Relaxed structures from a DFT study of C on O's site next to interstitial H in HfO2 (P21/c)

They can include metastable forms and reference structures, such as a clean host or a free molecule. Learned potentials proposed many of the starting structures, and made any amorphous part.

A periodic cell (CHHf48O95, charge +3), relaxed in HSE06:
145
Lattice="-4.2489 10.3633 -5.2169 4.2489 10.3633 5.2169 11.0918 -5.1816 -5.2374" pbc="T T T"
H 7.817 7.633 -8.99
Hf 7.608 5.239 -8.931
O 6.203 6.481 -7.896
O 6.679 3.884 -7.727
O 6.593 9.063 -7.708
O 8.742 6.681 -7.475
O 8.53 11.214 -7.144
O 8.494 0.903 -7.04
O 3.376 6.077 -7.047
Hf 5.045 4.976 -6.723
Hf 5.044 10.157 -6.735
Hf 7.303 2.385 -6.301
Hf 2.185 7.566 -6.313
Hf 7.231 7.654 -6.24
O 9.045 -1.73 -6.02
O 3.883 3.482 -5.995
O 8.968 3.635 -6.049
O -1.225 8.664 -5.994
O 3.891 8.666 -5.999
O 8.921 8.802 -5.87
O 10.866 6.444 -5.383
O 0.651 11.639 -5.35
O 5.743 11.61 -5.351
O 5.749 1.264 -5.338
O 10.84 1.27 -5.344
O 0.607 6.467 -5.326
O 5.729 6.457 -5.315
O 10.855 11.583 -5.341
O 6.206 3.931 -5.125
O 1.1 9.118 -5.104
O 6.2 9.09 -5.084
O 8.143 6.745 -4.605
O 8.076 1.726 -4.468
O 8.072 11.997 -4.49
O 2.942 6.876 -4.438
O 2.947 12.078 -4.443
Hf 9.758 2.854 -4.165
Hf -0.191 13.139 -4.163
Hf 9.709 13.121 -4.154
Hf 9.725 -2.369 -4.132
Hf 4.642 2.799 -4.134
Hf -0.471 7.995 -4.14
Hf 4.636 7.962 -4.108
Hf 9.764 7.986 -4.136
Hf 4.671 13.168 -4.136
Hf 6.866 0.227 -3.727
Hf 11.895 0.236 -3.717
Hf 1.761 5.405 -3.71
Hf 6.878 5.385 -3.706
Hf 12.004 5.393 -3.714
Hf 1.832 10.556 -3.707
Hf 6.869 10.561 -3.674
Hf 11.988 10.579 -3.694
Hf 6.872 15.745 -3.708
O 8.571 -0.884 -3.425
O 3.439 4.257 -3.359
O 8.568 4.277 -3.384
O 3.481 9.455 -3.376
O -1.661 9.621 -3.42
C -2.261 12.706 -3.4
O 8.595 14.64 -3.397
O 3.481 14.658 -3.398
O 8.536 9.395 -3.33
O -1.862 14.085 -3.209
O 10.423 1.348 -2.761
O 5.311 1.331 -2.732
O 0.198 6.517 -2.721
O 5.308 6.491 -2.716
O 10.449 6.509 -2.741
O 0.297 11.688 -2.743
O 5.311 11.683 -2.725
O 10.424 11.715 -2.727
O 5.318 16.875 -2.726
O 5.794 -1.324 -2.504
O 5.788 3.85 -2.518
O 10.906 3.848 -2.527
O 0.668 3.852 -2.511
O 0.644 9.029 -2.493
O 5.785 9.016 -2.479
O 10.908 9.039 -2.508
O 0.647 14.237 -2.524
O 5.8 14.206 -2.507
O 7.636 0.902 -1.86
O 7.668 6.119 -1.872
O 2.516 6.052 -1.832
O 12.77 6.066 -1.837
O 2.534 11.223 -1.802
O 7.645 11.273 -1.839
O 2.519 16.431 -1.807
O 2.503 0.912 -1.724
Hf 4.223 -0.214 -1.526
Hf -0.914 4.984 -1.528
Hf 4.226 4.972 -1.531
Hf 9.352 4.973 -1.536
Hf 4.233 10.133 -1.491
Hf 9.331 10.138 -1.519
Hf -0.796 10.174 -1.547
Hf 4.242 15.335 -1.529
Hf -0.881 15.313 -1.445
Hf 1.317 2.457 -1.178
Hf 6.492 2.394 -1.137
Hf 11.557 2.355 -1.127
Hf 1.344 7.527 -1.084
Hf 6.461 7.561 -1.083
Hf 11.562 7.551 -1.107
Hf 1.371 12.732 -1.084
Hf 6.438 12.732 -1.085
Hf 1.336 17.904 -1.087
O 13.26 3.446 -0.822
O 8.175 3.485 -0.8
O 3.03 8.633 -0.773
O 3.043 13.844 -0.799
O 3.026 3.466 -0.662
O 8.141 8.69 -0.746
O -0.032 1.244 -0.073
O 4.892 6.447 -0.113
O 10.011 6.44 -0.119
O 4.878 11.621 -0.106
O 0.251 3.924 0.112
O 10.496 3.905 0.094
O 5.437 3.972 0.067
O 0.252 9.108 0.092
O 5.348 9.105 0.139
O 10.487 9.1 0.101
O 0.239 14.264 0.119
O 5.351 14.3 0.104
O 0.193 19.428 0.117
O 2.123 6.753 0.763
O 12.349 6.847 0.765
O 7.217 6.896 0.79
O 2.084 12.07 0.787
O 7.186 12.057 0.805
O 2.05 17.3 0.827
Hf 3.793 7.956 1.089
Hf 8.918 8.002 1.091
Hf 3.786 13.171 1.066
Hf 6.053 5.431 1.523
Hf 6.008 10.569 1.536
O 2.604 9.45 1.827
O 7.711 9.485 1.849
O 2.609 14.677 1.816
O 4.427 6.476 2.497
O 4.446 11.705 2.496
O 4.921 9.014 2.737
Hf 3.355 10.128 3.678

A periodic cell (CHHf48O95, charge +1), relaxed in HSE06:
145
Lattice="-4.2489 10.3633 -5.2169 4.2489 10.3633 5.2169 11.0918 -5.1816 -5.2374" pbc="T T T"
Hf 7.617 5.253 -8.958
H 8.142 7.896 -8.534
O 6.149 6.484 -7.91
O 6.638 3.841 -7.703
O 6.619 9.074 -7.726
O 8.684 6.299 -7.342
O 8.488 0.892 -7.046
O 3.358 6.055 -7.03
O 8.468 11.247 -7.042
Hf 5.064 10.163 -6.753
Hf 5.056 4.968 -6.729
Hf 7.296 2.371 -6.304
Hf 2.189 7.567 -6.313
Hf 7.276 7.608 -6.328
O 9.052 -1.726 -6.023
O 3.889 3.468 -5.998
O 8.974 3.566 -6.035
O -1.202 8.636 -6.026
O 3.91 8.647 -6.019
O 8.999 8.686 -6.044
O 10.851 1.258 -5.355
O 10.861 6.423 -5.368
O 10.953 -3.949 -5.346
O 5.737 1.254 -5.334
O 0.632 6.446 -5.339
O 5.739 6.444 -5.33
O 0.619 11.641 -5.305
O 5.728 11.609 -5.34
O 10.847 11.605 -5.348
O 6.204 3.924 -5.106
O 1.107 9.115 -5.11
O 6.236 9.084 -5.123
O 8.106 6.801 -4.566
O 8.062 1.715 -4.448
O 2.94 6.89 -4.412
O 2.946 12.087 -4.426
O 8.036 12.056 -4.446
Hf 9.762 2.825 -4.154
Hf -0.467 7.977 -4.151
Hf 9.77 7.98 -4.174
Hf 9.722 13.127 -4.158
Hf 9.774 -2.376 -4.13
Hf 4.645 2.799 -4.124
Hf 4.655 7.97 -4.132
Hf 4.662 13.174 -4.136
Hf -0.367 13.186 -4.035
Hf 6.868 0.217 -3.705
Hf 12.012 0.253 -3.718
Hf 1.766 5.399 -3.698
Hf 6.869 5.391 -3.707
Hf 11.985 5.399 -3.719
Hf 1.803 10.576 -3.706
Hf 6.868 10.563 -3.7
Hf 11.98 10.57 -3.717
Hf 6.878 15.761 -3.709
O 8.578 -0.885 -3.426
O 3.447 4.267 -3.356
O 8.571 4.288 -3.4
O 8.573 9.443 -3.412
O -1.654 9.485 -3.432
O 3.5 9.486 -3.418
C -2.285 12.228 -3.409
O 3.488 14.675 -3.415
O 8.593 14.659 -3.413
O 5.296 1.332 -2.715
O 10.411 1.361 -2.743
O 0.202 6.511 -2.73
O 5.293 6.49 -2.715
O 10.427 6.523 -2.749
O 0.285 11.678 -2.704
O 5.315 11.689 -2.728
O 10.415 11.693 -2.736
O 5.315 16.883 -2.736
O 5.788 -1.327 -2.501
O 0.666 3.842 -2.499
O 5.778 3.844 -2.502
O 10.899 3.866 -2.524
O 0.675 9.022 -2.503
O 5.799 9.012 -2.509
O 10.907 9.032 -2.511
O 0.7 14.209 -2.486
O 5.797 14.205 -2.503
O 7.644 6.099 -1.859
O 7.613 0.887 -1.83
O 2.486 6.009 -1.771
O 12.742 6.064 -1.834
O 2.54 11.225 -1.801
O 7.628 11.242 -1.827
O 2.52 16.415 -1.813
O 2.467 0.865 -1.718
Hf -0.825 10.123 -1.557
Hf 4.217 -0.201 -1.508
Hf 4.206 4.934 -1.49
Hf -0.907 4.984 -1.522
Hf 9.335 4.975 -1.539
Hf 4.24 10.146 -1.523
Hf 9.333 10.136 -1.535
Hf 4.235 15.333 -1.533
Hf -0.9 15.354 -1.533
Hf 1.278 2.423 -1.149
Hf 6.444 2.391 -1.09
Hf 11.526 2.379 -1.113
Hf 1.345 7.552 -1.086
Hf 6.44 7.554 -1.092
Hf 11.563 7.56 -1.102
Hf 1.355 12.728 -1.078
Hf 6.44 12.73 -1.086
Hf 1.333 17.908 -1.096
O 8.163 3.476 -0.806
O 13.241 3.464 -0.825
O 3.064 8.63 -0.821
O 8.149 8.662 -0.788
O 3.058 13.828 -0.806
O 3.015 3.369 -0.693
O 10.004 6.446 -0.127
O 4.868 6.451 -0.112
O 4.879 11.621 -0.112
O 0.277 3.907 0.129
O 10.472 3.925 0.099
O 5.403 3.969 0.083
O 0.242 9.103 0.093
O 5.366 9.116 0.113
O 10.476 9.104 0.102
O 0.238 14.272 0.113
O 5.36 14.295 0.115
O 0.195 19.409 0.076
O 7.198 6.899 0.785
O 12.333 6.878 0.778
O 2.046 6.967 0.814
O 2.073 12.085 0.802
O 7.18 12.072 0.816
O 2.068 17.254 0.792
Hf 3.8 7.991 1.079
Hf 8.905 8.001 1.083
Hf 3.784 13.174 1.069
Hf 6.028 5.414 1.516
Hf 6.007 10.571 1.535
O 2.72 4.481 1.745
O 2.62 9.506 1.796
O 7.723 9.502 1.827
O 2.613 14.677 1.812
O 4.468 6.539 2.503
O 4.439 11.71 2.487
O 4.922 9.038 2.716
Hf 3.342 10.131 3.674

A periodic cell (CHHf48O95, net moment 1 μB), relaxed in HSE06:
145
Lattice="-4.2489 10.3633 -5.2169 4.2489 10.3633 5.2169 11.0918 -5.1816 -5.2374" pbc="T T T"
Hf 7.615 5.305 -8.901
O 6.113 6.497 -7.93
O 6.596 3.795 -7.705
O 6.665 9.016 -7.735
O 8.464 0.843 -7.029
O 3.341 6.036 -7.014
O 8.466 11.216 -7.024
O 8.367 5.91 -6.909
Hf 5.093 10.139 -6.761
Hf 5.06 4.958 -6.732
Hf 7.301 2.357 -6.307
Hf 7.287 7.533 -6.307
Hf 2.185 7.562 -6.307
O 9.047 3.401 -6.059
O 9.041 8.597 -6.098
O 9.037 -1.732 -6.038
O 3.901 3.444 -6.025
O -1.205 8.646 -6.022
O 3.912 8.636 -6.037
O 10.831 -3.951 -5.351
O 10.841 6.44 -5.352
O 5.731 1.25 -5.338
O 10.857 1.25 -5.346
O 0.619 6.448 -5.33
O 5.715 6.432 -5.323
O 5.727 11.614 -5.342
O 10.844 11.612 -5.349
O 0.636 11.652 -5.336
O 6.216 3.921 -5.114
O 1.097 9.128 -5.111
O 6.217 9.102 -5.122
O 8.039 1.726 -4.411
O 2.919 6.925 -4.41
O 8.02 6.944 -4.398
O 2.923 12.112 -4.416
O 8.021 12.086 -4.427
Hf 9.767 2.803 -4.152
Hf 9.761 7.987 -4.158
Hf -0.332 13.256 -4.161
Hf 9.781 -2.388 -4.148
Hf 4.649 2.808 -4.135
Hf -0.475 8.004 -4.131
Hf 4.644 7.994 -4.141
C -2.259 12.228 -4.144
Hf 9.731 13.14 -4.149
Hf 4.653 13.176 -4.141
Hf 6.876 0.209 -3.702
Hf 12.006 0.226 -3.718
Hf 1.754 5.407 -3.695
Hf 6.872 5.397 -3.709
Hf 11.978 5.402 -3.72
Hf 1.754 10.593 -3.693
Hf 6.859 10.573 -3.705
Hf 11.984 10.572 -3.714
Hf 6.87 15.764 -3.705
O 8.601 -0.873 -3.432
O 3.489 4.343 -3.438
O 8.601 4.331 -3.449
O -1.664 9.523 -3.426
O 3.477 9.512 -3.425
O 8.596 9.511 -3.449
O 3.495 14.701 -3.429
O 8.586 14.678 -3.428
H -2.259 12.702 -3.16
O 5.31 1.336 -2.727
O 10.422 1.333 -2.739
O 0.183 6.526 -2.72
O 5.308 6.53 -2.727
O 10.411 6.521 -2.743
O 0.191 11.727 -2.723
O 5.299 11.703 -2.728
O 10.413 11.677 -2.741
O 5.304 16.891 -2.731
O 5.789 -1.329 -2.503
O 5.793 3.85 -2.524
O 10.898 3.848 -2.519
O 0.683 3.854 -2.49
O 0.656 9.041 -2.507
O 5.782 9.036 -2.506
O 10.898 9.021 -2.518
O 0.717 14.239 -2.503
O 5.787 14.21 -2.501
O 2.494 0.866 -1.759
O 7.619 0.858 -1.812
O 7.605 6.043 -1.806
O 12.713 6.047 -1.824
O 2.496 6.061 -1.801
O 2.496 11.237 -1.805
O 7.607 11.229 -1.814
O 2.513 16.428 -1.803
Hf 4.223 -0.205 -1.519
Hf -0.893 4.967 -1.52
Hf 4.235 4.999 -1.548
Hf 9.336 4.977 -1.543
Hf -0.93 10.153 -1.522
Hf 4.216 10.158 -1.528
Hf 9.333 10.151 -1.545
Hf -0.892 15.341 -1.534
Hf 4.224 15.335 -1.525
Hf 1.356 2.4 -1.074
Hf 6.463 2.383 -1.114
Hf 11.537 2.377 -1.107
Hf 1.318 7.574 -1.09
Hf 6.443 7.57 -1.096
Hf 11.556 7.561 -1.099
Hf 1.324 12.746 -1.085
Hf 6.432 12.737 -1.088
Hf 1.323 17.926 -1.082
O 8.185 3.447 -0.835
O 13.258 3.45 -0.831
O 3.098 3.465 -0.845
O 3.045 8.649 -0.816
O 8.164 8.646 -0.82
O 3.05 13.826 -0.81
O 9.985 6.444 -0.127
O 4.869 6.47 -0.114
O 4.867 11.626 -0.113
O 0.258 3.927 0.117
O 10.47 3.93 0.099
O 5.431 3.992 0.06
O 0.23 9.117 0.106
O 5.356 9.125 0.109
O 10.473 9.109 0.098
O 0.237 14.29 0.105
O 5.353 14.296 0.113
O 0.208 19.435 0.111
O 7.187 6.934 0.797
O 12.292 6.909 0.796
O 2.046 6.953 0.815
O 2.061 12.096 0.804
O 7.169 12.094 0.818
O 2.057 17.277 0.815
Hf 3.786 8 1.08
Hf 8.909 8.003 1.078
Hf 3.789 13.171 1.086
Hf 6.031 5.437 1.521
Hf 6 10.583 1.534
O 2.711 4.444 1.744
O 2.616 9.516 1.792
O 7.73 9.51 1.808
O 2.62 14.681 1.803
O 4.455 6.545 2.504
O 4.443 11.708 2.501
O 4.921 9.043 2.724
Hf 3.341 10.149 3.691

A periodic cell (CHHf48O95, charge -1), relaxed in HSE06:
145
Lattice="-4.2489 10.3633 -5.2169 4.2489 10.3633 5.2169 11.0918 -5.1816 -5.2374" pbc="T T T"
Hf 7.694 5.362 -8.921
O 6.127 6.496 -7.932
O 6.593 3.782 -7.701
O 6.67 9.017 -7.74
O 8.472 0.858 -7.041
O 3.35 6.032 -7.016
O 8.468 11.219 -7.023
O 8.385 5.923 -6.92
Hf 5.095 10.136 -6.764
Hf 5.081 4.955 -6.745
Hf 7.306 2.36 -6.312
Hf 7.3 7.53 -6.317
Hf 2.192 7.554 -6.304
O 9.04 8.604 -6.086
O 9.015 -1.722 -6.039
O 3.911 3.442 -6.03
O 9.037 3.418 -6.033
O -1.2 8.641 -6.017
O 3.916 8.632 -6.035
O 10.74 -3.951 -5.377
O 10.857 1.271 -5.351
O 10.849 11.615 -5.351
O 5.738 1.249 -5.34
O 0.631 6.43 -5.332
O 5.725 6.43 -5.327
O 10.843 6.442 -5.347
O 0.648 11.628 -5.332
O 5.739 11.612 -5.343
O 6.221 3.921 -5.112
O 1.105 9.112 -5.105
O 6.222 9.102 -5.125
O 8.044 1.718 -4.41
O 2.926 6.92 -4.407
O 8.026 6.936 -4.402
O 2.942 12.095 -4.417
O 8.036 12.088 -4.422
C -2.253 12.188 -4.261
Hf 9.793 -2.398 -4.162
Hf 9.77 2.801 -4.152
Hf 9.766 7.983 -4.157
Hf 4.656 2.806 -4.137
Hf -0.465 7.989 -4.127
Hf 4.653 7.988 -4.142
Hf -0.42 13.186 -4.15
Hf 4.659 13.17 -4.143
Hf 9.757 13.156 -4.146
Hf 6.882 0.205 -3.697
Hf 12.002 0.227 -3.723
Hf 1.759 5.392 -3.69
Hf 6.876 5.395 -3.71
Hf 11.981 5.4 -3.72
Hf 1.765 10.586 -3.689
Hf 6.872 10.573 -3.709
Hf 11.987 10.569 -3.716
Hf 6.875 15.764 -3.703
O 8.601 -0.88 -3.427
O 3.501 4.342 -3.445
O 8.601 4.326 -3.44
O -1.667 9.43 -3.374
O 3.491 9.503 -3.422
O 8.599 9.504 -3.445
H -2.601 12.835 -3.442
O 3.493 14.685 -3.427
O 8.585 14.676 -3.431
O 5.312 1.333 -2.725
O 10.423 1.329 -2.738
O 0.191 6.523 -2.72
O 5.316 6.526 -2.727
O 10.406 6.515 -2.743
O 0.235 11.698 -2.697
O 5.313 11.699 -2.732
O 10.414 11.666 -2.745
O 5.306 16.884 -2.729
O 5.791 -1.336 -2.499
O 5.801 3.845 -2.525
O 10.901 3.842 -2.518
O 0.67 3.868 -2.503
O 0.682 9.033 -2.503
O 5.797 9.029 -2.508
O 10.896 9.015 -2.514
O 0.703 14.226 -2.488
O 5.79 14.206 -2.502
O 2.5 0.851 -1.786
O 7.621 0.856 -1.809
O 7.609 6.037 -1.806
O 12.7 6.037 -1.826
O 2.503 6.051 -1.799
O 2.529 11.24 -1.803
O 7.613 11.222 -1.812
O 2.516 16.421 -1.812
Hf 4.224 -0.212 -1.518
Hf -0.889 4.963 -1.522
Hf 4.244 4.981 -1.538
Hf 9.339 4.969 -1.541
Hf -0.918 10.145 -1.528
Hf 9.338 10.146 -1.542
Hf 4.231 10.15 -1.529
Hf -0.889 15.334 -1.534
Hf 4.223 15.327 -1.527
Hf 6.452 2.383 -1.099
Hf 11.55 2.374 -1.102
Hf 1.328 7.568 -1.092
Hf 6.446 7.559 -1.092
Hf 11.556 7.555 -1.097
Hf 1.331 12.737 -1.086
Hf 6.442 12.735 -1.089
Hf 1.327 17.92 -1.085
Hf 1.372 2.378 -1.039
O 3.116 3.453 -0.873
O 8.187 3.442 -0.832
O 13.266 3.45 -0.825
O 3.057 8.643 -0.816
O 8.165 8.637 -0.82
O 3.054 13.824 -0.804
O 9.982 6.436 -0.126
O 4.869 6.457 -0.113
O 4.88 11.62 -0.118
O 10.475 3.928 0.1
O 0.22 3.966 0.097
O 5.434 3.968 0.062
O 0.235 9.119 0.103
O 5.364 9.114 0.108
O 10.466 9.107 0.102
O 0.238 14.286 0.112
O 5.363 14.283 0.11
O 0.235 19.445 0.108
O 2.051 6.948 0.813
O 7.186 6.912 0.796
O 12.281 6.917 0.802
O 2.067 12.087 0.804
O 7.182 12.088 0.811
O 2.076 17.242 0.792
Hf 3.791 7.997 1.083
Hf 8.904 7.991 1.079
Hf 3.797 13.167 1.095
Hf 6.015 5.403 1.517
Hf 6.005 10.582 1.532
O 2.7 4.443 1.755
O 2.611 9.504 1.788
O 7.733 9.496 1.804
O 2.606 14.661 1.809
O 4.456 6.536 2.502
O 4.435 11.687 2.484
O 4.924 9.033 2.716
Hf 3.347 10.151 3.69

A periodic cell (CHHf48O95, net moment 1 μB), relaxed in HSE06:
145
Lattice="-4.2489 10.3633 -5.2169 4.2489 10.3633 5.2169 11.0918 -5.1816 -5.2374" pbc="T T T"
Hf 7.713 5.511 -8.829
O 6.139 6.564 -7.91
O 6.638 3.867 -7.682
O 6.652 9.049 -7.727
O 8.481 0.883 -7.057
O 8.491 11.249 -7.053
O 3.354 6.049 -7.028
O 8.482 6.077 -6.963
Hf 5.08 10.156 -6.756
Hf 5.068 4.963 -6.731
Hf 7.302 2.381 -6.317
Hf 2.186 7.558 -6.31
Hf 7.281 7.588 -6.279
O -1.161 8.575 -6.084
O 9.006 -1.702 -6.037
O 3.902 3.459 -6.02
O 9.021 3.46 -6.035
O 3.911 8.641 -6.033
O 9.009 8.656 -6.024
O 10.846 1.262 -5.355
H -2.848 9.543 -5.425
O 10.848 11.581 -5.374
O 10.828 -3.895 -5.35
O 5.734 1.26 -5.344
O 0.63 6.425 -5.339
O 5.73 6.438 -5.322
O 10.847 6.437 -5.345
O 0.617 11.615 -5.336
O 5.752 11.625 -5.349
O 6.21 3.926 -5.099
O 1.098 9.106 -5.111
O 6.212 9.118 -5.113
O 8.044 1.723 -4.427
O 2.929 6.908 -4.418
O 8.026 6.933 -4.391
O -2.193 12.121 -4.398
O 2.933 12.079 -4.427
O 8.063 12.096 -4.436
Hf 9.752 -2.355 -4.154
Hf 4.66 13.159 -4.154
Hf 9.797 13.199 -4.151
Hf 4.647 2.807 -4.134
Hf 9.762 2.807 -4.149
Hf -0.486 7.99 -4.149
Hf 4.645 7.99 -4.137
Hf 9.763 7.993 -4.143
Hf -0.457 13.171 -4.138
Hf 6.865 0.22 -3.708
Hf 11.983 0.222 -3.717
Hf 1.752 5.399 -3.704
Hf 6.868 5.398 -3.697
Hf 11.964 5.404 -3.729
Hf 1.751 10.576 -3.7
Hf 6.885 10.593 -3.709
Hf 11.982 10.579 -3.727
Hf 6.878 15.76 -3.707
O 8.585 -0.858 -3.427
O 3.476 4.318 -3.423
O 8.596 4.322 -3.431
O -1.646 9.51 -3.402
O 3.474 9.496 -3.424
O 8.597 9.509 -3.428
O 3.5 14.665 -3.448
O 8.594 14.679 -3.414
O 5.301 1.333 -2.728
O 10.42 1.343 -2.737
O 0.183 6.52 -2.734
O 5.301 6.519 -2.725
O 10.408 6.522 -2.736
O 0.186 11.696 -2.723
O 5.307 11.694 -2.735
O 10.426 11.71 -2.747
O 5.305 16.876 -2.736
O 5.789 -1.337 -2.511
O 0.668 3.847 -2.501
O 5.781 3.846 -2.502
O 10.907 3.854 -2.515
O 0.672 9.028 -2.503
O 5.788 9.03 -2.512
O 10.896 9.034 -2.515
O 0.673 14.2 -2.51
O 5.799 14.199 -2.512
O 2.48 0.839 -1.787
O 7.609 0.868 -1.819
O 2.491 6.048 -1.813
O 7.604 6.035 -1.799
O 12.715 6.073 -1.844
O 2.497 11.226 -1.813
O 7.615 11.236 -1.816
O 2.515 16.338 -1.835
Hf 4.219 -0.227 -1.536
Hf -0.9 4.973 -1.532
Hf 4.213 4.968 -1.535
Hf 9.333 4.964 -1.536
Hf -0.893 10.142 -1.52
Hf 4.22 10.148 -1.538
Hf 9.333 10.154 -1.539
Hf -0.901 15.312 -1.532
Hf 4.241 15.313 -1.539
Hf 1.317 17.838 -1.168
Hf 1.32 2.38 -1.086
Hf 6.437 2.372 -1.095
Hf 11.571 2.383 -1.1
Hf 1.321 7.558 -1.098
Hf 6.439 7.56 -1.1
Hf 11.539 7.57 -1.1
Hf 1.328 12.736 -1.09
Hf 6.437 12.735 -1.09
O 8.166 3.446 -0.829
O 3.046 3.453 -0.817
O 13.288 3.494 -0.812
O 3.046 8.637 -0.819
O 8.165 8.638 -0.824
O 3.058 13.805 -0.82
O 4.873 6.435 -0.129
O 9.984 6.441 -0.127
O 4.873 11.613 -0.121
O 0.233 3.936 0.108
O 5.355 3.918 0.097
O 10.473 3.93 0.094
O 0.237 9.108 0.106
O 5.356 9.106 0.093
O 10.466 9.111 0.097
O 0.245 14.27 0.108
O 5.357 14.28 0.106
C 0.437 19.488 0.128
O 2.065 6.906 0.793
O 7.174 6.913 0.801
O 12.292 6.907 0.784
O 2.069 12.08 0.796
O 7.175 12.086 0.806
O 2.075 17.239 0.762
Hf 3.785 7.983 1.062
Hf 8.9 7.985 1.073
Hf 3.783 13.17 1.074
Hf 6.025 5.373 1.494
Hf 6.006 10.57 1.513
O 2.608 4.312 1.795
O 2.597 9.499 1.785
O 7.734 9.507 1.78
O 2.607 14.669 1.8
O 4.446 6.49 2.461
O 4.44 11.7 2.486
O 4.906 9.014 2.683
Hf 3.319 10.182 3.644

A periodic cell (CHHf48O95, charge -3), relaxed in HSE06:
145
Lattice="-4.2489 10.3633 -5.2169 4.2489 10.3633 5.2169 11.0918 -5.1816 -5.2374" pbc="T T T"
Hf 7.707 5.339 -8.942
O 6.155 6.513 -7.95
O 6.663 9.023 -7.736
O 6.597 3.853 -7.647
O 8.507 0.914 -7.062
O 8.495 11.24 -7.065
O 3.363 6.04 -7.045
O 8.503 6.087 -6.99
Hf 5.09 10.138 -6.759
Hf 5.071 4.961 -6.744
Hf 7.303 2.382 -6.311
Hf 2.188 7.549 -6.328
Hf 7.311 7.548 -6.322
O -1.078 8.407 -6.234
O 3.96 8.601 -6.06
O 9 -1.666 -6.022
O 3.894 3.47 -6.004
O 9.022 8.658 -6.02
O 8.973 3.505 -5.915
O 10.799 -3.798 -5.384
O 10.838 1.282 -5.359
O 0.7 11.693 -5.353
O 5.736 1.268 -5.345
O 0.662 6.409 -5.346
O 5.756 6.436 -5.337
O 10.861 6.435 -5.328
O 10.829 11.54 -5.346
O 5.712 11.616 -5.343
O 6.201 3.926 -5.073
O 1.31 9.042 -5.146
O 6.236 9.116 -5.12
H -0.612 10.039 -4.77
O 8.045 12.045 -4.468
O 8.043 1.706 -4.412
O 2.98 6.866 -4.437
O 8.049 6.91 -4.406
O -2.178 12.063 -4.422
O 2.948 12.083 -4.413
Hf 9.781 -2.374 -4.152
Hf 4.656 7.99 -4.156
Hf -0.523 8.126 -4.229
Hf 9.828 13.225 -4.195
Hf 4.644 2.811 -4.12
Hf 9.755 2.81 -4.122
Hf 9.781 7.988 -4.144
Hf -0.471 13.155 -4.142
Hf 4.652 13.164 -4.137
Hf 6.857 0.209 -3.691
Hf 11.995 0.227 -3.724
Hf 1.74 5.424 -3.708
Hf 6.872 5.403 -3.695
Hf 12.006 5.391 -3.684
Hf 1.721 10.565 -3.731
Hf 6.889 10.59 -3.718
Hf 12.006 10.606 -3.74
Hf 6.881 15.756 -3.704
O 8.589 -0.862 -3.421
O 3.465 4.307 -3.4
O 8.568 4.305 -3.384
O 3.484 9.496 -3.438
O 8.596 9.487 -3.416
O 3.488 14.68 -3.447
O 8.559 14.66 -3.401
O -1.826 9.276 -3.16
O 5.32 1.349 -2.724
O 10.424 1.32 -2.739
O 5.31 6.521 -2.732
O 10.406 6.515 -2.733
O 0.205 6.56 -2.742
O 0.166 11.686 -2.726
O 5.317 11.694 -2.731
O 10.449 11.695 -2.737
O 5.295 16.875 -2.74
O 5.798 -1.337 -2.517
O 10.877 3.846 -2.511
O 0.673 3.859 -2.493
O 5.78 3.865 -2.487
O 5.79 9.024 -2.52
O 10.906 9.025 -2.514
O 0.661 9.074 -2.521
O 0.662 14.183 -2.506
O 5.777 14.205 -2.497
O 2.509 0.863 -1.806
O 7.623 0.864 -1.805
O 2.504 6.074 -1.819
O 7.612 6.054 -1.797
O 12.719 6.075 -1.823
O 2.497 11.228 -1.837
O 7.626 11.244 -1.821
O 2.446 16.291 -1.809
Hf 4.218 10.15 -1.557
Hf -0.889 4.985 -1.534
Hf 4.21 4.971 -1.523
Hf 9.34 4.974 -1.52
Hf -0.927 10.127 -1.498
Hf 9.35 10.159 -1.547
Hf -0.882 15.319 -1.527
Hf 4.193 15.339 -1.528
Hf 4.194 -0.235 -1.428
Hf 1.319 2.361 -1.083
Hf 6.459 2.386 -1.102
Hf 11.562 2.365 -1.089
Hf 1.305 7.572 -1.116
Hf 6.442 7.57 -1.097
Hf 11.566 7.559 -1.098
Hf 1.325 12.718 -1.09
Hf 6.438 12.744 -1.09
Hf 1.27 17.968 -1.084
O 3.037 3.471 -0.802
O 8.169 3.467 -0.808
O 13.162 3.521 -0.823
O 8.163 8.65 -0.817
O 3.031 8.658 -0.827
O 3.06 13.783 -0.814
O 9.989 6.45 -0.125
O 4.872 6.453 -0.133
O 4.877 11.612 -0.131
O 5.347 3.945 0.109
O 10.455 3.929 0.108
O 0.245 3.964 0.108
O 0.237 9.099 0.116
O 5.357 9.114 0.055
O 10.459 9.123 0.098
O 0.267 14.255 0.115
O 5.351 14.275 0.121
C 0.28 19.476 0.066
O 2.128 17.204 0.746
O 2.069 6.892 0.765
O 7.169 6.926 0.81
O 12.292 6.918 0.796
O 2.092 12.051 0.791
O 7.18 12.094 0.794
Hf 3.788 7.995 1.058
Hf 8.895 8.011 1.093
Hf 3.797 13.161 1.086
Hf 6.01 5.4 1.529
Hf 6.022 10.564 1.511
O 2.604 4.299 1.797
O 2.59 9.451 1.812
O 7.751 9.532 1.776
O 2.61 14.65 1.813
O 4.409 6.514 2.475
O 4.471 11.702 2.482
O 4.947 9.022 2.595
Hf 3.418 10.117 3.735
